Relaxed crystal structures

KLa5Th2O2 (C2/m), relaxed in r2SCAN+rVV10:
{"group": "C2/m", "cell": {"a": 6.371, "b": 3.677, "c": 48.563, "beta": 92.78}, "sites": [["K", "2a", 0, 0, 0], ["K", "2d", 0, 0.5, 0.5], ["La", "4i", 0.0909, 0, 0.3148], ["La", "4i", 0.1897, 0, 0.5634], ["La", "4i", 0.2149, 0, 0.7501], ["La", "4i", 0.3099, 0, 0.9366], ["La", "4i", 0.3954, 0, 0.1855], ["Th", "4i", 0.0521, 0, 0.1264], ["Th", "4i", 0.4565, 0, 0.374], ["O", "4i", 0.1521, 0, 0.4613], ["O", "4i", 0.3475, 0, 0.0387]]}

Sr3La4O3 (I4/mmm), relaxed in r2SCAN+rVV10:
{"group": "I4/mmm", "cell": {"a": 3.686, "c": 36.413}, "sites": [["Sr", "2a", 0, 0, 0], ["O", "2b", 0, 0, 0.5], ["O", "4e", 0, 0, 0.0705], ["Sr", "4e", 0, 0, 0.4307], ["La", "4e", 0, 0, 0.1427], ["La", "4e", 0, 0, 0.2853]]}

CsLa3Al2Si2Te2 (R-3m), relaxed in r2SCAN+rVV10:
{"group": "R-3m", "cell": {"a": 4.31, "c": 55.377}, "sites": [["Cs", "3a", 0, 0, 0], ["Te", "6c", 0, 0, 0.2833], ["La", "6c", 0, 0, 0.4187], ["Al", "6c", 0, 0, 0.2053], ["Si", "6c", 0, 0, 0.1242], ["La", "3b", 0, 0, 0.5]]}

CsLa7Al4Si4As2Te2 (R-3m), relaxed in r2SCAN+rVV10:
{"group": "R-3m", "cell": {"a": 4.298, "c": 103.155}, "sites": [["Cs", "3a", 0, 0, 0], ["Te", "6c", 0, 0, 0.3602], ["La", "6c", 0, 0, 0.2874], ["As", "6c", 0, 0, 0.0635], ["La", "6c", 0, 0, 0.4139], ["Al", "6c", 0, 0, 0.103], ["Si", "6c", 0, 0, 0.2313], ["La", "6c", 0, 0, 0.4576], ["Si", "6c", 0, 0, 0.1456], ["Al", "6c", 0, 0, 0.1881], ["La", "3b", 0, 0, 0.5]]}

CsLa7Al4Ge4As2Te2 (R-3m), relaxed in r2SCAN+rVV10:
{"group": "R-3m", "cell": {"a": 4.327, "c": 103.309}, "sites": [["Cs", "3a", 0, 0, 0], ["Te", "6c", 0, 0, 0.3601], ["La", "6c", 0, 0, 0.2876], ["As", "6c", 0, 0, 0.0631], ["La", "6c", 0, 0, 0.4133], ["Al", "6c", 0, 0, 0.1032], ["Ge", "6c", 0, 0, 0.2325], ["La", "6c", 0, 0, 0.4573], ["Ge", "6c", 0, 0, 0.1462], ["Al", "6c", 0, 0, 0.1889], ["La", "3b", 0, 0, 0.5]]}

RbLa7Al4Si4As2Te2 (R-3m), relaxed in r2SCAN+rVV10:
{"group": "R-3m", "cell": {"a": 4.297, "c": 101.885}, "sites": [["Rb", "3a", 0, 0, 0], ["Te", "6c", 0, 0, 0.3585], ["La", "6c", 0, 0, 0.2889], ["As", "6c", 0, 0, 0.0622], ["La", "6c", 0, 0, 0.4128], ["Al", "6c", 0, 0, 0.1022], ["Si", "6c", 0, 0, 0.2321], ["La", "6c", 0, 0, 0.457], ["Si", "6c", 0, 0, 0.1454], ["Al", "6c", 0, 0, 0.1884], ["La", "3b", 0, 0, 0.5]]}

CsLa8Au2Ge2As5Te2 (R-3m), relaxed in r2SCAN+rVV10:
{"group": "R-3m", "cell": {"a": 4.439, "c": 105.567}, "sites": [["Cs", "3a", 0, 0, 0], ["Te", "6c", 0, 0, 0.3074], ["La", "6c", 0, 0, 0.3772], ["As", "6c", 0, 0, 0.0607], ["La", "6c", 0, 0, 0.2561], ["As", "6c", 0, 0, 0.4274], ["La", "6c", 0, 0, 0.1104], ["Ge", "6c", 0, 0, 0.2026], ["Au", "6c", 0, 0, 0.4633], ["La", "6c", 0, 0, 0.15], ["As", "3b", 0, 0, 0.5]]}

CsLa8Au2Sn2As5Te2 (R-3m), relaxed in r2SCAN+rVV10:
{"group": "R-3m", "cell": {"a": 4.532, "c": 105.399}, "sites": [["Cs", "3a", 0, 0, 0], ["Te", "6c", 0, 0, 0.3076], ["La", "6c", 0, 0, 0.3766], ["As", "6c", 0, 0, 0.0598], ["La", "6c", 0, 0, 0.2574], ["As", "6c", 0, 0, 0.426], ["La", "6c", 0, 0, 0.1084], ["Sn", "6c", 0, 0, 0.2031], ["Au", "6c", 0, 0, 0.4618], ["La", "6c", 0, 0, 0.1505], ["As", "3b", 0, 0, 0.5]]}

CsLa8Au2Ge2As5Te2 (R3m), relaxed in r2SCAN+rVV10:
{"group": "R3m", "cell": {"a": 4.443, "c": 105.367}, "sites": [["Cs", "3a", 0, 0, -0.0001], ["Te", "3a", 0, 0, 0.3593], ["La", "3a", 0, 0, 0.7106], ["As", "3a", 0, 0, 0.0607], ["La", "3a", 0, 0, 0.4106], ["As", "3a", 0, 0, 0.7608], ["La", "3a", 0, 0, 0.1106], ["Ge", "3a", 0, 0, 0.4638], ["Au", "3a", 0, 0, 0.7971], ["La", "3a", 0, 0, 0.1501], ["Ge", "3a", 0, 0, 0.8359], ["Au", "3a", 0, 0, 0.5034], ["La", "3a", 0, 0, 0.1895], ["As", "3a", 0, 0, 0.5391], ["La", "3a", 0, 0, 0.8894], ["As", "3a", 0, 0, 0.2392], ["La", "3a", 0, 0, 0.5893], ["As", "3a", 0, 0, 0.9392], ["La", "3a", 0, 0, 0.2893], ["Te", "3a", 0, 0, 0.6407]]}

CsLa8Au2Ge2As5Te2 (P-3m1), relaxed in r2SCAN+rVV10:
{"group": "P-3m1", "cell": {"a": 4.469, "c": 35.502}, "sites": [["Cs", "1a", 0, 0, 0], ["Te", "2d", "1/3", "2/3", 0.0769], ["La", "2d", "1/3", "2/3", 0.8701], ["As", "2c", 0, 0, 0.1796], ["La", "2d", "1/3", "2/3", 0.2282], ["As", "2d", "1/3", "2/3", 0.7219], ["La", "2c", 0, 0, 0.3258], ["Au", "2d", "1/3", "2/3", 0.6292], ["Ge", "2d", "1/3", "2/3", 0.39], ["La", "2d", "1/3", "2/3", 0.5487], ["As", "1b", 0, 0, 0.5]]}
